Relaxed crystal structures

TlAs2O6 (P-31m), relaxed in r2SCAN+rVV10:
{"group": "P-31m", "cell": {"a": 4.888, "c": 5.281}, "sites": [["Tl", "1a", 0, 0, 0], ["As", "2d", "1/3", "2/3", 0.5], ["O", "6k", 0.3811, 0, 0.3056]]}

Sr4AsN4 (C2), relaxed in r2SCAN+rVV10:
{"group": "C2", "cell": {"a": 12.351, "b": 9.112, "c": 8.597, "beta": 131.7}, "sites": [["Sr", "4c", 0.047, 0, 0.3453], ["Sr", "4c", 0.0863, 0.3842, 0.2867], ["Sr", "4c", 0.1936, 0.6383, 0.7466], ["Sr", "4c", 0.2142, 0.7615, 0.1928], ["As", "4c", 0.2268, 0.4507, 0.0864], ["N", "2a", 0, 0.1174, 0], ["N", "2a", 0, 0.978, 0], ["N", "2b", 0, 0.2668, 0.5], ["N", "2b", 0, 0.4099, 0.5], ["N", "4c", 0.133, 0.7437, 0.4073], ["N", "4c", 0.2346, 0.6435, 0.4911]]}

Ca5AsS4 (I4/m), relaxed in r2SCAN+rVV10:
{"group": "I4/m", "cell": {"a": 9.085, "c": 5.725}, "sites": [["As", "2a", 0, 0, 0], ["S", "8h", 0.1994, 0.3986, 0], ["Ca", "2b", 0, 0, 0.5], ["Ca", "8h", 0.3077, 0.1046, 0]]}

LiAs2O6 (C2/m), relaxed in r2SCAN+rVV10:
{"group": "C2/m", "cell": {"a": 4.847, "b": 8.281, "c": 4.371, "beta": 94.18}, "sites": [["Li", "2a", 0, 0, 0], ["As", "4h", 0, 0.3269, 0.5], ["O", "4i", 0.3802, 0, 0.7355], ["O", "8j", 0.173, 0.1783, 0.2738]]}

PbGeAsO6 (P312), relaxed in r2SCAN+rVV10:
{"group": "P312", "cell": {"a": 4.946, "c": 4.937}, "sites": [["Pb", "1a", 0, 0, 0], ["Ge", "1d", "1/3", "2/3", 0.5], ["As", "1f", "2/3", "1/3", 0.5], ["O", "6l", 0.381, 0.0075, 0.2923]]}

HgAsF6 (R-3), relaxed in r2SCAN+rVV10:
{"group": "R-3", "cell": {"a": 5.232, "c": 14.423}, "sites": [["As", "3a", 0, 0, 0], ["Hg", "3b", 0, 0, 0.5], ["F", "18f", 0.3069, 0.2111, 0.0697]]}

Hg2AsF6 (I4/mmm), relaxed in r2SCAN+rVV10:
{"group": "I4/mmm", "cell": {"a": 5.073, "c": 12.27}, "sites": [["Hg", "4d", 0, 0.5, 0.25], ["As", "2a", 0, 0, 0], ["F", "4e", 0, 0, 0.1449], ["F", "8h", 0.2397, 0.2397, 0]]}

InAs2O6 (P-31m), relaxed in r2SCAN+rVV10:
{"group": "P-31m", "cell": {"a": 4.982, "c": 4.658}, "sites": [["In", "1a", 0, 0, 0], ["As", "2d", "1/3", "2/3", 0.5], ["O", "6k", 0.3649, 0, 0.2801]]}

PbSiAsO6 (P312), relaxed in r2SCAN+rVV10:
{"group": "P312", "cell": {"a": 4.818, "c": 4.95}, "sites": [["Pb", "1a", 0, 0, 0], ["Si", "1d", "1/3", "2/3", 0.5], ["As", "1f", "2/3", "1/3", 0.5], ["O", "6l", 0.3778, 0.9934, 0.2988]]}

PbSiAsO6 (P312), relaxed in r2SCAN+rVV10:
{"group": "P312", "cell": {"a": 4.801, "c": 10.025}, "sites": [["Pb", "1a", 0, 0, 0], ["Pb", "1b", 0, 0, 0.5], ["Si", "2h", "1/3", "2/3", 0.2338], ["As", "2i", "2/3", "1/3", 0.2358], ["O", "6l", 0.3668, 0.9934, 0.1294], ["O", "6l", 0.3818, 0.3889, 0.3284]]}
